Relaxed structures: Pm-3m Pd3Sn(111) on R-3m Sb2Te3(0001)

4 cells of Pd3Sn(111) on 7 of Sb2Te3(0001), with [01-1] along [41-50]; the film is strained by +0.3% and +0.3% in the plane and −0.1% along its normal. The learned potential PET-MAD placed the film on the substrate, for up to three pairs of terminations. DFT then relaxed up to 6 Å on each side of the interface, with the rest of the substrate held and the rest of the film rigid, and the same atoms of each slab alone.

The interface (60 Pd, 42 Sb, 20 Sn and 63 Te atoms), relaxed in r2SCAN+rVV10:
185
Lattice="-2.141 11.1251 0 -8.5641 -7.4168 0 0 0 53.76" pbc="T T F"
Te -6.418 -3.708 6.97
Te -8.559 0 6.97
Te -4.277 0 6.97
Te -10.7 3.709 6.97
Te -6.418 3.709 6.97
Te -2.136 3.709 6.97
Te -4.277 7.417 6.97
Sb -8.56 -2.469 8.662
Sb -4.278 -2.469 8.662
Sb -6.419 1.239 8.662
Sb -2.137 1.239 8.662
Sb -8.56 4.948 8.662
Sb -4.278 4.948 8.662
Sb -2.137 8.656 8.662
Te -8.562 -4.942 10.634
Te -6.421 -1.234 10.634
Te -2.139 -1.234 10.634
Te -8.562 2.474 10.634
Te -4.28 2.474 10.634
Te -6.421 6.183 10.634
Te -2.139 6.183 10.634
Sb -6.423 -3.708 12.601
Sb -8.564 0 12.601
Sb -4.282 0 12.601
Sb 0 0 12.601
Sb -6.423 3.708 12.601
Sb -2.141 3.708 12.601
Sb -4.282 7.417 12.601
Te -8.564 -2.472 14.303
Te -4.282 -2.472 14.303
Te -6.423 1.236 14.303
Te -2.141 1.236 14.303
Te -8.564 4.944 14.303
Te -4.282 4.944 14.303
Te -2.141 8.653 14.303
Te -8.564 -4.945 17.331
Te -6.423 -1.236 17.331
Te -2.141 -1.236 17.331
Te -8.564 2.472 17.331
Te -4.282 2.472 17.331
Te -6.423 6.181 17.331
Te -2.141 6.181 17.331
Sb -6.423 -3.708 19.033
Sb -8.564 0 19.033
Sb -4.282 0 19.033
Sb 0 0 19.033
Sb -6.423 3.708 19.033
Sb -2.141 3.708 19.033
Sb -4.282 7.417 19.033
Te -8.564 -2.472 21.006
Te -4.282 -2.472 21.006
Te -6.423 1.236 21.006
Te -2.141 1.236 21.006
Te -8.564 4.944 21.006
Te -4.282 4.944 21.006
Te -2.141 8.653 21.006
Sb -8.564 -4.945 22.98
Sb -6.423 -1.236 22.98
Sb -2.141 -1.236 22.98
Sb -8.564 2.472 22.98
Sb -4.282 2.472 22.98
Sb -6.423 6.181 22.98
Sb -2.141 6.181 22.98
Te -6.423 -3.708 24.681
Te -8.564 0 24.681
Te -4.282 0 24.681
Te 0 0 24.681
Te -6.423 3.708 24.681
Te -2.141 3.708 24.681
Te -4.282 7.417 24.681
Te -8.564 -2.472 27.71
Te -4.282 -2.472 27.71
Te -6.423 1.236 27.71
Te -2.141 1.236 27.71
Te -8.564 4.944 27.71
Te -4.282 4.944 27.71
Te -2.141 8.653 27.71
Sb -8.564 -4.945 29.412
Sb -6.423 -1.236 29.412
Sb -2.141 -1.236 29.412
Sb -8.564 2.472 29.412
Sb -4.282 2.472 29.412
Sb -6.423 6.181 29.412
Sb -2.141 6.181 29.412
Te -4.281 0.003 31.282
Te -6.465 -3.694 31.416
Te -8.552 -0.055 31.417
Te -10.69 3.669 31.415
Te -6.389 3.747 31.413
Te -2.197 3.719 31.429
Te -4.233 7.456 31.417
Sb -4.376 -2.418 33.318
Sb -2.139 1.111 33.325
Sb -6.33 1.304 33.322
Sb -8.609 -2.49 33.398
Sb -8.567 4.953 33.386
Sb -4.275 4.995 33.391
Sb -2.1 8.629 33.403
Te -2.142 -1.349 35.072
Te -6.495 -1.184 35.054
Te -4.196 2.514 35.053
Te -8.665 -5.275 35.179
Te -8.218 2.563 35.186
Te -6.661 6.425 35.168
Te -2.135 6.18 35.319
Pd -7.998 -6.482 37.561
Pd -5.871 -4.624 37.568
Pd -3.719 -2.791 37.552
Pd -6.401 -1.806 37.615
Pd -9.088 -0.888 37.561
Pd -1.61 -0.926 37.622
Pd -6.975 0.954 37.555
Pd -2.091 1.887 37.559
Pd -4.77 2.775 37.614
Pd -7.467 3.732 37.568
Pd -2.63 4.637 37.569
Pd -3.212 7.414 37.56
Sn -8.508 -3.611 37.785
Sn -4.26 0.019 37.77
Sn -9.701 1.858 37.787
Sn -5.277 5.514 37.783
Pd -7.455 -4.937 39.903
Sn -5.327 -3.093 39.889
Pd -8.002 -2.108 39.942
Pd -3.211 -1.262 39.921
Pd -5.885 -0.275 39.918
Pd -8.55 0.628 39.913
Sn -1.052 0.631 39.893
Pd -3.695 1.556 39.923
Sn -6.417 2.476 39.889
Pd -9.099 3.43 39.907
Pd -1.583 3.404 39.914
Pd -4.23 4.304 39.941
Pd -6.952 5.236 39.906
Sn -2.124 6.184 39.908
Pd -4.803 7.111 39.916
Pd -2.701 8.944 39.944
Pd -6.943 -3.4 42.202
Pd -4.802 -1.546 42.202
Sn -7.479 -0.619 42.202
Pd -2.661 0.308 42.202
Pd -5.338 1.235 42.202
Pd -8.014 2.162 42.202
Pd -0.52 2.162 42.202
Sn -3.197 3.089 42.202
Pd -5.873 4.017 42.202
Sn -8.549 4.944 42.202
Pd -1.056 4.944 42.202
Pd -3.732 5.871 42.202
Pd -6.408 6.798 42.202
Pd -1.591 7.725 42.202
Sn -4.267 8.652 42.202
Pd -2.126 10.506 42.202
Pd -8.024 -6.496 44.482
Pd -5.877 -4.631 44.477
Sn -8.546 -3.706 44.5
Pd -3.742 -2.787 44.482
Pd -6.404 -1.86 44.478
Pd -9.095 -0.933 44.482
Pd -1.594 -0.922 44.477
Sn -4.264 0.002 44.5
Pd -6.947 0.932 44.477
Pd -2.122 1.849 44.478
Sn -9.616 1.857 44.5
Pd -4.813 2.775 44.482
Pd -7.474 3.703 44.478
Pd -2.665 4.64 44.477
Sn -5.334 5.565 44.5
Pd -3.192 7.411 44.478
Pd -7.481 -4.938 46.724
Pd -8.015 -2.162 46.727
Pd -3.199 -1.23 46.724
Pd -5.865 -0.307 46.718
Pd -8.552 0.624 46.724
Pd -3.733 1.546 46.727
Pd -9.085 3.4 46.727
Pd -1.583 3.402 46.718
Pd -4.27 4.333 46.724
Pd -6.935 5.256 46.718
Pd -4.803 7.109 46.727
Pd -2.653 8.964 46.718
Sn -5.339 -3.094 46.812
Sn -1.057 0.615 46.812
Sn -6.41 2.469 46.812
Sn -2.128 6.177 46.812

The strained slab of Pm-3m Pd3Sn(111) alone (60 Pd and 20 Sn atoms), relaxed in r2SCAN+rVV10:
80
Lattice="-2.141 11.1251 0 -8.5641 -7.4168 0 0 0 22.4" pbc="T T F"
Sn -8.542 -3.692 6.644
Sn -4.26 0.017 6.644
Sn -9.612 1.871 6.644
Sn -5.33 5.579 6.644
Pd -8.009 -6.478 6.67
Pd -5.868 -4.627 6.67
Pd -3.726 -2.769 6.67
Pd -6.402 -1.843 6.671
Pd -9.079 -0.915 6.67
Pd -1.586 -0.918 6.67
Pd -6.939 0.936 6.67
Pd -2.12 1.866 6.671
Pd -4.797 2.793 6.67
Pd -7.472 3.72 6.671
Pd -2.656 4.644 6.67
Pd -3.19 7.428 6.671
Pd -7.477 -4.938 8.923
Sn -5.333 -3.083 8.905
Pd -8.009 -2.153 8.924
Pd -3.194 -1.23 8.923
Pd -5.867 -0.304 8.923
Pd -8.547 0.625 8.923
Sn -1.051 0.625 8.905
Pd -3.727 1.555 8.924
Sn -6.404 2.479 8.905
Pd -9.079 3.409 8.924
Pd -1.585 3.405 8.923
Pd -4.265 4.333 8.923
Pd -6.938 5.259 8.923
Sn -2.122 6.188 8.905
Pd -4.797 7.117 8.924
Pd -2.656 8.967 8.923
Pd -6.939 -3.393 11.2
Pd -4.798 -1.538 11.2
Sn -7.474 -0.611 11.2
Pd -2.657 0.316 11.2
Pd -5.333 1.243 11.2
Pd -8.01 2.17 11.2
Pd -0.516 2.17 11.2
Sn -3.192 3.097 11.2
Pd -5.869 4.024 11.2
Sn -8.545 4.951 11.2
Pd -1.051 4.951 11.2
Pd -3.728 5.878 11.2
Pd -6.404 6.805 11.2
Pd -1.587 7.732 11.2
Sn -4.263 8.66 11.2
Pd -2.122 10.514 11.2
Pd -8.02 -6.488 13.479
Pd -5.872 -4.623 13.475
Sn -8.542 -3.698 13.498
Pd -3.738 -2.78 13.479
Pd -6.399 -1.852 13.476
Pd -9.091 -0.926 13.479
Pd -1.59 -0.915 13.475
Sn -4.26 0.01 13.498
Pd -6.943 0.94 13.475
Sn -9.612 1.864 13.498
Pd -2.117 1.856 13.476
Pd -4.809 2.783 13.479
Pd -7.47 3.711 13.476
Pd -2.661 4.648 13.475
Sn -5.33 5.573 13.498
Pd -3.188 7.419 13.476
Pd -7.477 -4.931 15.722
Pd -8.011 -2.155 15.724
Pd -3.195 -1.222 15.722
Pd -5.86 -0.299 15.716
Pd -8.548 0.632 15.722
Pd -3.729 1.554 15.724
Pd -9.081 3.408 15.724
Pd -1.578 3.409 15.716
Pd -4.266 4.34 15.722
Pd -6.931 5.263 15.716
Pd -4.799 7.116 15.724
Pd -2.649 8.972 15.716
Sn -5.335 -3.086 15.809
Sn -1.053 0.622 15.809
Sn -6.406 2.477 15.809
Sn -2.124 6.185 15.809
